Relaxed structures from a DFT study of Al on Nb's site paired with one Nb vacancy in Al3Nb (I4/mmm)

They can include metastable forms and reference structures, such as a clean host or a free molecule. Learned potentials proposed many of the starting structures, and made any amorphous part.

A periodic cell (Al82Nb25), relaxed in r2SCAN:
107
Lattice="0 -11.5036 0 -11.5036 0 0 5.7518 -5.7518 -12.8679" pbc="T T T"
Nb -1.913 -13.425 -12.854
Al -3.835 -11.524 -12.853
Nb 1.918 -9.59 -12.863
Nb -5.738 -9.606 -12.834
Nb -1.929 -9.605 -12.823
Al 1.919 -15.352 -10.741
Al -5.765 -15.344 -10.716
Al -1.902 -15.341 -10.707
Al -3.837 -13.479 -10.739
Al 0.013 -13.444 -10.72
Al 3.824 -13.447 -10.729
Al -5.805 -11.527 -10.717
Al -1.862 -11.522 -10.709
Al 1.916 -11.51 -10.741
Al -3.831 -9.562 -10.724
Al 0.014 -9.577 -10.713
Al 3.825 -9.579 -10.722
Al -5.759 -7.672 -10.712
Al -1.905 -7.673 -10.705
Al 1.918 -7.66 -10.727
Al -3.833 -5.754 -10.731
Al -0.001 -5.754 -10.729
Al 3.84 -5.753 -10.737
Al 1.919 -13.443 -8.611
Al -3.842 -11.489 -8.627
Nb 0.064 -11.489 -8.593
Nb 3.775 -11.498 -8.614
Al 1.925 -9.558 -8.57
Nb 0.011 -7.652 -8.56
Nb 3.831 -7.65 -8.575
Al -5.753 -5.752 -8.563
Al -1.909 -5.748 -8.569
Al 1.921 -5.747 -8.581
Nb -3.833 -3.856 -8.588
Nb 0.015 -3.845 -8.593
Nb 3.825 -3.845 -8.602
Al -5.745 -13.391 -8.493
Al -1.922 -13.389 -8.484
Al -5.804 -9.584 -8.513
Al -1.867 -9.586 -8.516
Nb -3.825 -7.698 -8.546
Al -7.7 -13.444 -6.458
Al 0.041 -13.446 -6.454
Al -5.913 -11.451 -6.465
Al -1.757 -11.455 -6.453
Al -5.714 -3.806 -6.467
Al -1.956 -3.807 -6.461
Nb -3.835 -13.102 -6.404
Al 1.933 -11.51 -6.412
Al -3.853 -9.681 -6.437
Al -7.723 -9.558 -6.449
Al 0.076 -9.553 -6.415
Al -5.76 -7.67 -6.446
Al -1.917 -7.65 -6.426
Al 1.937 -7.621 -6.408
Al -3.838 -5.77 -6.411
Al -7.65 -5.735 -6.426
Al -0.007 -5.735 -6.426
Al 1.925 -3.856 -6.442
Al -3.837 -3.817 -4.379
Nb -9.57 -13.42 -4.29
Al 0.002 -11.467 -4.299
Al -7.574 -11.402 -4.294
Nb -9.548 -9.571 -4.278
Al -2.004 -9.549 -4.263
Al -7.556 -7.763 -4.279
Al -3.979 -7.771 -4.314
Al 0.015 -7.679 -4.294
Nb -9.566 -5.76 -4.279
Nb -1.929 -5.766 -4.286
Nb -5.761 -5.745 -4.284
Al -7.685 -3.847 -4.302
Al 0.016 -3.848 -4.303
Nb -5.785 -1.942 -4.292
Nb -1.907 -1.932 -4.3
Al -3.971 -11.411 -4.213
Al -9.572 -11.513 -2.167
Al -1.929 -11.546 -2.164
Al -3.882 -9.601 -2.155
Al 0.021 -9.591 -2.167
Al -9.571 -7.663 -2.162
Al -1.945 -7.645 -2.158
Al 0.012 -5.759 -2.153
Al -3.841 -5.745 -2.171
Al -7.685 -1.93 -2.154
Al 0.016 -1.925 -2.161
Al -5.762 -11.544 -2.131
Al -7.674 -9.589 -2.132
Al -5.755 -7.643 -2.131
Al -7.68 -5.752 -2.147
Al -5.751 -3.85 -2.127
Al -1.923 -3.852 -2.14
Al -9.585 -3.848 -2.14
Al -3.838 -1.953 -2.143
Nb -3.833 -11.513 -0.031
Al -9.58 -9.6 -0.021
Al -5.76 -9.597 -0.05
Al -1.918 -9.599 -0.044
Nb -3.837 -7.69 -0.039
Nb -0.008 -7.683 -0.011
Al -5.741 -5.761 -0.006
Al -1.929 -5.761 -0.004
Al -9.586 -1.917 -0.015
Al -5.754 -1.933 -0.004
Al -1.911 -1.933 -0.006
Nb -7.664 -0.012 -0.004
Nb -0.004 -0.01 -0.022

A periodic cell (Al82Nb25), relaxed in r2SCAN:
107
Lattice="0 -11.5036 0 -11.5036 0 0 5.7518 -5.7518 -12.8679" pbc="T T T"
Nb -5.75 -13.425 -12.852
Nb 1.916 -13.425 -12.852
Nb -5.744 -9.588 -12.855
Nb 1.91 -9.588 -12.855
Nb -1.917 -13.425 -12.823
Al -3.838 -11.507 -12.843
Al 0.004 -11.507 -12.843
Nb -1.917 -9.596 -12.822
Al -5.773 -15.361 -10.722
Al -1.917 -15.387 -10.734
Al 1.939 -15.361 -10.722
Al -3.844 -13.483 -10.719
Al 0.01 -13.483 -10.719
Al 3.835 -13.435 -10.71
Al -5.774 -11.502 -10.71
Al -1.917 -11.503 -10.696
Al 1.94 -11.503 -10.71
Al 3.835 -9.57 -10.71
Al -3.827 -9.535 -10.717
Al -0.007 -9.536 -10.716
Al -5.767 -7.66 -10.724
Al 1.933 -7.661 -10.724
Al -1.917 -7.643 -10.707
Al -3.836 -5.767 -10.742
Al 0.002 -5.767 -10.742
Al 3.835 -5.764 -10.736
Al -1.918 -13.44 -8.684
Al -5.751 -13.412 -8.574
Al 1.917 -13.412 -8.574
Al -3.797 -11.474 -8.605
Al -0.038 -11.477 -8.605
Nb 3.835 -11.492 -8.588
Al -5.752 -9.577 -8.572
Al -1.916 -9.571 -8.568
Al 1.917 -9.578 -8.571
Nb 3.835 -7.662 -8.58
Nb -3.843 -7.643 -8.582
Nb 0.009 -7.643 -8.582
Al -5.776 -5.767 -8.562
Al 1.942 -5.767 -8.562
Nb -7.669 -3.853 -8.576
Nb -3.865 -3.889 -8.578
Nb 0.031 -3.889 -8.577
Al -1.917 -5.739 -8.495
Al -7.669 -13.434 -6.455
Al -1.917 -7.671 -6.457
Nb -1.917 -3.569 -6.493
Al -3.986 -13.407 -6.442
Al 0.152 -13.407 -6.442
Al -1.917 -11.652 -6.442
Al -5.808 -11.481 -6.439
Al 1.974 -11.481 -6.44
Al -3.83 -9.572 -6.432
Al -0.004 -9.573 -6.432
Al -7.669 -9.544 -6.446
Al 1.902 -7.65 -6.427
Al -5.736 -7.65 -6.427
Al -7.669 -5.774 -6.41
Al -3.812 -5.722 -6.394
Al -0.022 -5.722 -6.394
Al -5.785 -3.867 -6.399
Al 1.951 -3.867 -6.399
Al -3.757 -3.717 -4.37
Al -0.077 -3.717 -4.37
Nb -9.536 -13.407 -4.276
Nb -5.801 -13.406 -4.277
Al -3.77 -11.613 -4.334
Al -0.064 -11.613 -4.334
Al -7.669 -11.477 -4.286
Nb -5.735 -9.589 -4.307
Nb -1.917 -9.628 -4.34
Nb 1.901 -9.589 -4.307
Al -7.669 -7.672 -4.277
Al -3.832 -7.662 -4.295
Al -0.002 -7.662 -4.296
Nb -9.584 -5.749 -4.262
Nb -5.753 -5.749 -4.262
Nb -1.917 -5.734 -4.294
Al -7.669 -3.849 -4.258
Al -9.585 -11.494 -2.159
Al -5.753 -11.494 -2.159
Al -1.917 -11.503 -2.159
Al -3.837 -9.599 -2.169
Al 0.003 -9.599 -2.169
Al -3.842 -5.737 -2.159
Al 0.008 -5.737 -2.159
Al -3.87 -1.926 -2.152
Al 0.037 -1.926 -2.152
Al -7.669 -9.58 -2.143
Al -9.597 -7.669 -2.138
Al -5.74 -7.669 -2.138
Al -1.917 -7.668 -2.141
Al -7.669 -5.759 -2.123
Al -9.582 -3.848 -2.149
Al -5.755 -3.848 -2.149
Al -1.917 -3.842 -2.142
Al -7.669 -1.917 -2.126
Al -1.917 -1.929 -0.073
Nb -7.669 -11.502 -0.008
Nb -3.821 -11.515 -0.031
Nb -0.012 -11.515 -0.031
Al -9.594 -9.6 -0.01
Al -5.744 -9.6 -0.01
Al -1.917 -9.588 -0.017
Al -1.917 -5.75 -0.014
Al -9.583 -1.915 -0.023
Al -5.755 -1.915 -0.022

A periodic cell (Al82Nb25), relaxed in r2SCAN:
107
Lattice="0 -11.5036 0 -11.5036 0 0 5.7518 -5.7518 -12.8679" pbc="T T T"
Al 0.005 -15.329 -12.862
Nb -5.739 -13.414 -12.863
Nb 1.928 -13.409 -12.858
Al 3.849 -11.485 -12.865
Nb -5.733 -9.578 -12.855
Nb 1.925 -9.579 -12.854
Al 0.016 -7.656 -12.863
Nb -1.905 -13.387 -12.785
Al -3.836 -11.492 -12.845
Al 0.019 -11.489 -12.833
Nb -1.912 -9.584 -12.82
Al -3.834 -5.731 -10.758
Al -5.769 -15.351 -10.73
Al -1.904 -15.35 -10.702
Al 1.941 -15.334 -10.709
Al -3.843 -13.476 -10.719
Al 0.008 -13.445 -10.695
Al 3.845 -13.421 -10.698
Al -5.759 -11.488 -10.731
Al -1.936 -11.457 -10.685
Al 1.954 -11.466 -10.688
Al 3.858 -9.562 -10.697
Al -3.846 -9.487 -10.73
Al 0.014 -9.503 -10.728
Al 1.95 -7.667 -10.717
Al -5.764 -7.631 -10.736
Al -1.918 -7.636 -10.712
Al 0.019 -5.742 -10.725
Al 3.829 -5.74 -10.739
Nb -3.861 -7.549 -8.658
Al -5.755 -13.462 -8.554
Al -3.853 -11.552 -8.609
Nb -7.589 -11.493 -8.585
Al -0.163 -11.48 -8.592
Al -5.681 -9.538 -8.555
Nb -7.659 -7.668 -8.593
Nb 0.016 -7.626 -8.58
Al -5.783 -5.747 -8.58
Al -1.906 -5.732 -8.562
Nb -3.856 -3.871 -8.584
Nb 0.033 -3.836 -8.564
Nb 3.83 -3.842 -8.581
Al -1.945 -13.485 -8.513
Al 1.938 -13.374 -8.537
Al 1.896 -9.631 -8.515
Al -2.042 -9.527 -8.5
Al 1.944 -5.754 -8.541
Nb -0.182 -9.696 -6.543
Al -7.604 -9.574 -6.454
Al -2.024 -7.667 -6.482
Al -3.866 -13.519 -6.418
Al -7.649 -13.404 -6.441
Al 0 -13.419 -6.404
Al -2.069 -11.561 -6.449
Al 1.959 -11.466 -6.422
Al -5.686 -11.445 -6.411
Al -5.615 -7.763 -6.443
Al 1.913 -7.722 -6.429
Al -7.65 -5.815 -6.424
Al -3.851 -5.75 -6.423
Al 0.002 -5.771 -6.397
Al -5.791 -3.871 -6.426
Al -1.908 -3.866 -6.431
Al 1.944 -3.845 -6.419
Al -0.032 -11.471 -4.427
Al -2.051 -9.615 -4.444
Al -0.027 -7.748 -4.414
Al -3.868 -11.564 -4.331
Al -7.66 -11.519 -4.316
Nb -9.522 -9.592 -4.274
Nb -5.729 -9.598 -4.258
Al -7.647 -7.672 -4.311
Al -3.847 -7.633 -4.305
Nb -9.574 -5.766 -4.267
Nb -5.764 -5.752 -4.261
Nb -1.918 -5.736 -4.26
Al -3.851 -3.862 -4.267
Al -7.678 -3.846 -4.285
Al 0.021 -3.847 -4.28
Nb -1.948 -1.978 -4.294
Nb -9.573 -1.932 -4.284
Nb -5.761 -1.948 -4.295
Al -9.583 -11.511 -2.174
Al -5.747 -11.512 -2.152
Al -1.901 -11.54 -2.182
Al 0.047 -9.579 -2.174
Al -9.578 -7.659 -2.16
Al -1.887 -7.63 -2.162
Al 0.025 -5.75 -2.154
Al 0.016 -1.92 -2.169
Al -7.65 -9.595 -2.142
Al -3.864 -9.588 -2.145
Al -5.751 -7.654 -2.137
Al -7.666 -5.755 -2.127
Al -3.84 -5.746 -2.137
Al -9.58 -3.836 -2.137
Al -5.757 -3.841 -2.128
Al -1.908 -3.839 -2.128
Al -7.663 -1.912 -2.142
Al -3.843 -1.928 -2.148
Nb -0.011 -11.481 -0.054
Nb -7.649 -11.492 -0.007
Nb -3.809 -11.485 -0.04
Al -9.569 -9.583 -0.032
Al -1.909 -9.567 -0.038
Al -9.582 -1.893 -0.019
Al -1.903 -1.919 -0.01

A periodic cell (Al82Nb25), relaxed in r2SCAN:
107
Lattice="0 -11.5036 0 -11.5036 0 0 5.7518 -5.7518 -12.8679" pbc="T T T"
Nb -5.736 -9.581 -12.852
Al 0 -15.339 -12.848
Nb -5.731 -13.412 -12.838
Nb -1.898 -13.398 -12.793
Nb 1.916 -13.413 -12.848
Al -3.83 -11.496 -12.839
Al 0.015 -11.488 -12.836
Al 3.844 -11.488 -12.833
Nb -1.917 -9.58 -12.842
Al -3.862 -9.505 -10.755
Al 0.045 -9.493 -10.766
Al 1.963 -7.652 -10.752
Al -1.909 -7.612 -10.758
Al 0.036 -5.751 -10.761
Al -1.903 -15.378 -10.701
Al -5.762 -15.344 -10.715
Al 1.941 -15.344 -10.714
Al -3.816 -13.482 -10.702
Al 0.006 -13.47 -10.68
Al 3.831 -13.421 -10.681
Al -5.759 -11.5 -10.706
Al -1.901 -11.478 -10.687
Al 1.928 -11.474 -10.681
Al 3.843 -9.568 -10.699
Al -5.767 -7.646 -10.734
Al -3.847 -5.751 -10.748
Al 3.842 -5.738 -10.743
Al -1.968 -9.489 -8.799
Nb 0.076 -7.615 -8.689
Al -3.786 -11.582 -8.6
Nb -7.653 -11.492 -8.575
Al -5.716 -9.584 -8.566
Nb -7.656 -7.665 -8.59
Nb -3.87 -7.631 -8.61
Al -5.771 -5.753 -8.572
Al -1.905 -5.807 -8.554
Al 1.963 -5.755 -8.553
Nb -3.834 -3.887 -8.584
Nb 0.021 -3.913 -8.587
Nb 3.828 -3.841 -8.581
Al -5.755 -13.452 -8.54
Al -1.873 -13.489 -8.511
Al 1.863 -13.387 -8.531
Al -0.158 -11.359 -8.474
Al 1.876 -9.582 -8.506
Al -7.705 -13.417 -6.453
Al -7.647 -9.581 -6.46
Nb -0.563 -9.291 -6.511
Al -3.842 -13.532 -6.431
Al 0.009 -13.513 -6.427
Al -1.962 -11.604 -6.426
Al -5.729 -11.496 -6.443
Al 1.819 -11.389 -6.448
Al -3.646 -9.439 -6.442
Al -5.726 -7.668 -6.436
Al 1.878 -7.731 -6.431
Al -0.094 -5.927 -6.409
Al -7.684 -5.788 -6.425
Al -3.76 -5.845 -6.407
Al -5.764 -3.891 -6.434
Al -1.902 -3.928 -6.437
Al 1.898 -3.9 -6.433
Al -0.085 -11.4 -4.491
Al -3.825 -11.538 -4.354
Nb 1.892 -13.414 -4.319
Al -7.681 -11.509 -4.339
Nb -9.552 -9.575 -4.28
Nb -5.726 -9.589 -4.307
Al -7.663 -7.673 -4.294
Al 0.018 -7.693 -4.275
Al -3.879 -7.607 -4.27
Nb -9.568 -5.76 -4.255
Nb -5.785 -5.742 -4.263
Al -3.85 -3.867 -4.294
Al 0.016 -3.866 -4.296
Al -7.69 -3.827 -4.311
Nb -1.929 -1.98 -4.319
Nb -5.759 -1.931 -4.318
Al -1.989 -9.453 -4.19
Nb -1.915 -5.751 -4.221
Al -9.596 -11.503 -2.189
Al -5.748 -11.51 -2.18
Al -1.899 -11.53 -2.193
Al -7.675 -1.907 -2.169
Al -3.833 -1.924 -2.174
Al 0.009 -1.912 -2.19
Al -7.658 -9.594 -2.14
Al -3.876 -9.574 -2.127
Al 0.055 -9.576 -2.135
Al -9.564 -7.654 -2.137
Al -5.768 -7.648 -2.131
Al -1.907 -7.603 -2.1
Al -7.668 -5.74 -2.129
Al -3.846 -5.73 -2.131
Al 0.028 -5.744 -2.133
Al -9.586 -3.832 -2.145
Al -5.762 -3.831 -2.146
Al -1.906 -3.846 -2.133
Nb -3.802 -11.483 -0.068
Nb -0.01 -11.484 -0.053
Nb -7.661 -11.503 -0.029
Al -9.566 -9.588 -0.006
Al -1.907 -9.564 -0.013
Nb -3.826 -3.828 0
Al -9.591 -1.897 -0.038
Al -5.732 -1.899 -0.027
Al -1.904 -1.921 -0.02

A periodic cell (Al82Nb25), relaxed in r2SCAN:
107
Lattice="0 -11.5036 0 -11.5036 0 0 5.7518 -5.7518 -12.8679" pbc="T T T"
Al 3.834 -15.338 -12.856
Nb -5.745 -9.598 -12.862
Nb 1.911 -9.598 -12.862
Nb -5.74 -13.431 -12.832
Nb -1.917 -13.432 -12.816
Nb 1.906 -13.431 -12.832
Al -3.836 -11.514 -12.848
Al 0.001 -11.515 -12.848
Nb -1.917 -9.606 -12.813
Al -5.769 -15.363 -10.711
Al -1.917 -15.395 -10.719
Al 1.934 -15.363 -10.711
Al -3.829 -13.492 -10.699
Al -0.006 -13.492 -10.699
Al 3.834 -13.442 -10.695
Al -5.772 -11.51 -10.707
Al -1.917 -11.527 -10.69
Al 1.938 -11.51 -10.706
Al 3.834 -9.578 -10.706
Al -3.838 -9.535 -10.72
Al 0.003 -9.535 -10.72
Al -5.772 -7.662 -10.727
Al 1.937 -7.662 -10.727
Al -1.917 -7.641 -10.709
Al -3.841 -5.774 -10.745
Al 0.006 -5.774 -10.744
Al 3.834 -5.765 -10.736
Al -5.742 -13.425 -8.558
Al -1.918 -13.441 -8.579
Al 1.908 -13.425 -8.558
Al -3.787 -11.46 -8.604
Al -0.048 -11.461 -8.604
Nb 3.835 -11.5 -8.583
Al -5.756 -9.574 -8.563
Al 1.921 -9.575 -8.562
Al -1.917 -9.536 -8.58
Nb 3.834 -7.66 -8.585
Nb -3.85 -7.643 -8.592
Nb 0.016 -7.642 -8.592
Al -5.776 -5.769 -8.552
Al 1.942 -5.769 -8.552
Nb -7.669 -3.857 -8.573
Nb -3.864 -3.907 -8.58
Nb 0.029 -3.906 -8.58
Al -1.917 -5.752 -8.499
Al -7.669 -13.44 -6.452
Al -3.872 -13.336 -6.453
Al 0.037 -13.337 -6.452
Nb -1.918 -3.63 -6.457
Al -5.805 -11.484 -6.447
Al 1.971 -11.485 -6.447
Al -3.761 -9.627 -6.441
Al -0.073 -9.628 -6.441
Al -7.669 -9.544 -6.449
Al -5.728 -7.67 -6.435
Al -1.917 -7.685 -6.448
Al 1.894 -7.67 -6.435
Al -7.669 -5.762 -6.414
Al -3.813 -5.75 -6.395
Al -0.021 -5.75 -6.395
Al -5.746 -3.839 -6.405
Al 1.912 -3.839 -6.405
Al -1.918 -13.261 -4.443
Al -3.879 -11.469 -4.35
Al 0.045 -11.469 -4.35
Al -3.784 -3.791 -4.37
Al -0.051 -3.791 -4.371
Nb -9.545 -13.4 -4.287
Nb -5.793 -13.4 -4.287
Al -7.669 -11.48 -4.29
Nb -9.576 -9.572 -4.307
Nb -5.762 -9.572 -4.307
Nb -1.917 -9.587 -4.292
Al -7.669 -7.661 -4.288
Al -3.847 -7.668 -4.296
Al 0.013 -7.668 -4.296
Nb -9.575 -5.759 -4.261
Nb -5.762 -5.759 -4.261
Nb -1.917 -5.8 -4.267
Al -7.669 -3.845 -4.273
Al -9.581 -11.496 -2.16
Al -5.757 -11.496 -2.16
Al -1.917 -11.472 -2.16
Al -3.843 -9.588 -2.158
Al 0.008 -9.588 -2.158
Al -3.849 -5.755 -2.154
Al 0.015 -5.755 -2.154
Al -9.579 -3.854 -2.151
Al -5.76 -3.854 -2.151
Al -1.917 -3.882 -2.158
Al -3.87 -1.935 -2.178
Al 0.035 -1.935 -2.179
Al -7.669 -9.579 -2.138
Al -9.586 -7.67 -2.132
Al -5.752 -7.67 -2.132
Al -1.917 -7.679 -2.135
Al -7.669 -5.759 -2.124
Al -7.669 -1.922 -2.135
Al -9.591 -9.609 -0.002
Al -5.747 -9.609 -0.002
Al -1.917 -5.767 -0.017
Al -9.581 -1.924 -0.021
Al -5.758 -1.924 -0.02
Al -1.917 -1.939 -0.039
Nb -7.669 -0.009 -0.013
Nb -3.818 -0.021 -0.048
Nb -0.017 -0.021 -0.048

A periodic cell (Al82Nb25), relaxed in r2SCAN:
107
Lattice="0 -11.5036 0 -11.5036 0 0 5.7518 -5.7518 -12.8679" pbc="T T T"
Al 3.835 -15.335 -12.861
Nb -5.742 -13.43 -12.863
Al -3.844 -11.506 -12.858
Al 3.835 -11.516 -12.854
Al -0.015 -7.673 -12.856
Nb -1.919 -13.424 -12.837
Nb 1.913 -13.432 -12.844
Al 0.001 -11.516 -12.832
Nb -1.925 -9.606 -12.812
Nb 1.904 -9.6 -12.837
Al -3.848 -13.493 -10.753
Al -3.834 -5.77 -10.763
Al -5.763 -15.374 -10.743
Al -1.919 -15.387 -10.744
Al 1.935 -15.352 -10.715
Al 0.006 -13.487 -10.724
Al 3.847 -13.442 -10.701
Al -5.772 -11.495 -10.725
Al -1.933 -11.515 -10.699
Al 1.942 -11.517 -10.696
Al 3.83 -9.574 -10.7
Al -3.844 -9.535 -10.72
Al -0.015 -9.549 -10.696
Al -5.772 -7.654 -10.728
Al 1.922 -7.658 -10.706
Al -1.918 -7.64 -10.702
Al 3.83 -5.76 -10.732
Al 0.005 -5.749 -10.73
Al -1.958 -13.433 -8.711
Nb -3.849 -3.914 -8.668
Al -5.707 -13.442 -8.577
Nb -7.645 -11.51 -8.587
Al -3.829 -11.483 -8.6
Al -0.048 -11.503 -8.59
Al -5.756 -9.561 -8.575
Al -1.922 -9.564 -8.561
Nb -3.844 -7.635 -8.592
Nb 0.001 -7.63 -8.576
Nb 3.831 -7.647 -8.585
Al -5.769 -5.762 -8.55
Al 1.931 -5.736 -8.551
Nb -7.64 -3.843 -8.59
Nb 0.008 -3.846 -8.577
Al 1.924 -13.422 -8.545
Al 1.921 -9.58 -8.545
Al -1.919 -5.704 -8.461
Al -7.611 -13.448 -6.45
Al -1.999 -11.695 -6.459
Al -7.644 -9.569 -6.455
Al -3.837 -9.577 -6.46
Al -1.919 -7.667 -6.45
Al 0.092 -13.461 -6.422
Al -5.726 -11.553 -6.434
Al 1.979 -11.511 -6.447
Al -0.01 -9.582 -6.446
Al -5.741 -7.642 -6.436
Al 1.909 -7.616 -6.438
Al -7.615 -5.714 -6.422
Al -3.797 -5.715 -6.398
Al -0.098 -5.636 -6.399
Al 1.97 -3.854 -6.424
Al -5.566 -3.716 -6.421
Nb -2.231 -3.316 -6.405
Al -3.887 -11.487 -4.362
Al 0.036 -11.529 -4.378
Al -0.081 -3.764 -4.42
Al -7.653 -11.487 -4.308
Nb -5.758 -9.562 -4.307
Nb -1.918 -9.615 -4.345
Nb 1.922 -9.579 -4.322
Al -7.676 -7.657 -4.306
Al -3.842 -7.667 -4.297
Al 0.004 -7.655 -4.319
Nb -5.763 -5.765 -4.25
Nb -1.938 -5.776 -4.261
Nb -9.584 -5.738 -4.281
Al -7.644 -3.845 -4.293
Nb -9.521 -1.92 -4.29
Nb -5.763 -1.909 -4.255
Al -2.02 -13.36 -4.168
Al -3.834 -3.846 -4.226
Al -9.575 -11.503 -2.176
Al -5.765 -11.495 -2.157
Al -7.672 -9.579 -2.156
Al -3.849 -9.585 -2.162
Al 0.01 -9.594 -2.184
Al -9.594 -7.664 -2.155
Al 0.009 -5.748 -2.169
Al -9.579 -3.85 -2.166
Al 0.04 -1.934 -2.176
Al -1.929 -11.469 -2.143
Al -5.759 -7.67 -2.139
Al -1.914 -7.673 -2.138
Al -7.675 -5.759 -2.134
Al -3.854 -5.771 -2.135
Al -5.769 -3.86 -2.127
Al -1.917 -3.89 -2.109
Al -7.659 -1.922 -2.136
Al -3.898 -1.917 -2.112
Nb -0.02 -11.526 -0.064
Nb -7.668 -11.507 -0.019
Nb -3.824 -11.514 -0.032
Al -9.591 -9.607 -0.027
Al -5.749 -9.601 -0.007
Nb -0.003 -3.832 -0.008
Al -9.58 -1.919 -0.022
Al -1.927 -1.933 -0.013

A periodic cell (Al82Nb25), relaxed in r2SCAN:
107
Lattice="0 -11.5036 0 -11.5036 0 0 5.7518 -5.7518 -12.8679" pbc="T T T"
Al -3.833 -11.542 -12.863
Al -3.837 -7.68 -12.857
Nb -5.73 -9.621 -12.824
Nb -1.939 -9.623 -12.808
Nb 1.921 -9.603 -12.848
Al -0.008 -7.702 -12.849
Al 3.851 -7.705 -12.839
Al -3.834 -13.502 -10.776
Al -1.864 -11.532 -10.75
Al -5.768 -15.361 -10.744
Al -1.895 -15.375 -10.745
Al 1.928 -15.366 -10.748
Al 0.027 -13.457 -10.745
Al 3.824 -13.451 -10.74
Al -5.795 -11.53 -10.742
Al 1.918 -11.512 -10.737
Al -3.841 -9.576 -10.684
Al 0.008 -9.595 -10.697
Al 3.856 -9.602 -10.688
Al -5.749 -7.69 -10.686
Al -1.907 -7.678 -10.702
Al 1.935 -7.695 -10.708
Al -3.834 -5.755 -10.743
Al 0.021 -5.771 -10.731
Al 3.845 -5.77 -10.732
Nb -3.825 -15.354 -8.656
Al -3.752 -11.652 -8.688
Nb 3.827 -15.345 -8.622
Al -1.862 -13.498 -8.606
Al -5.758 -13.412 -8.602
Al 1.922 -13.432 -8.582
Nb -0.014 -11.517 -8.57
Nb 3.812 -11.53 -8.597
Nb -7.632 -7.691 -8.557
Nb 0.019 -7.67 -8.558
Nb -3.811 -7.622 -8.558
Al 1.949 -5.775 -8.565
Al -5.756 -5.736 -8.581
Al -1.89 -5.735 -8.583
Nb 0.044 -3.859 -8.614
Al -1.916 -9.567 -8.523
Al 1.941 -9.596 -8.537
Al -5.655 -9.705 -8.386
Al -3.778 -9.501 -6.451
Al -1.98 -3.757 -6.47
Al 1.944 -3.814 -6.452
Al -5.646 -3.674 -6.468
Al -7.618 -13.374 -6.446
Al -0.014 -13.437 -6.441
Nb -5.177 -11.814 -6.366
Al -2.094 -11.666 -6.434
Al 1.907 -11.524 -6.417
Al -7.559 -9.716 -6.429
Al -0.011 -9.609 -6.434
Al 1.965 -7.688 -6.423
Al -5.749 -7.592 -6.45
Al -1.898 -7.573 -6.446
Al -7.638 -5.702 -6.443
Al -3.839 -5.674 -6.439
Al 0.023 -5.71 -6.443
Al -7.616 -11.523 -4.37
Al -5.582 -9.746 -4.402
Al -3.868 -7.616 -4.366
Al -0.024 -11.521 -4.311
Nb 1.913 -9.613 -4.301
Al -1.955 -9.522 -4.277
Al -7.603 -7.718 -4.346
Al 0.015 -7.654 -4.337
Nb -9.568 -5.761 -4.295
Nb -5.762 -5.688 -4.29
Nb -1.906 -5.715 -4.292
Al -7.704 -3.847 -4.324
Al -3.835 -3.795 -4.323
Al 0.031 -3.849 -4.305
Nb -1.871 -1.971 -4.267
Nb 1.915 -1.937 -4.286
Nb -5.816 -1.986 -4.188
Al -3.772 -11.616 -4.077
Al -9.584 -11.537 -2.178
Al -7.669 -9.631 -2.196
Al -3.84 -9.627 -2.189
Al 0.019 -9.606 -2.171
Al -9.571 -7.684 -2.196
Al -5.746 -7.636 -2.197
Al -1.924 -7.623 -2.174
Al -7.681 -5.761 -2.163
Al 0.022 -5.762 -2.161
Al -3.837 -5.727 -2.175
Al -5.786 -11.613 -2.11
Al -1.879 -11.6 -2.122
Al -9.582 -3.864 -2.134
Al -5.777 -3.851 -2.116
Al -1.894 -3.851 -2.128
Al -7.703 -1.95 -2.125
Al -3.831 -1.99 -2.119
Al 0.026 -1.956 -2.143
Nb -3.843 -7.707 -0.084
Al -9.585 -9.618 -0.044
Al -5.755 -9.618 -0.041
Al -1.911 -9.61 -0.038
Nb -7.657 -7.693 -0.028
Nb -0.01 -7.693 -0.038
Al -5.741 -5.766 -0.029
Al -1.926 -5.766 -0.003
Nb -7.666 -0.022 -0.009
Nb -3.824 -0.022 -0.035
Nb -0.005 -0.021 -0.025
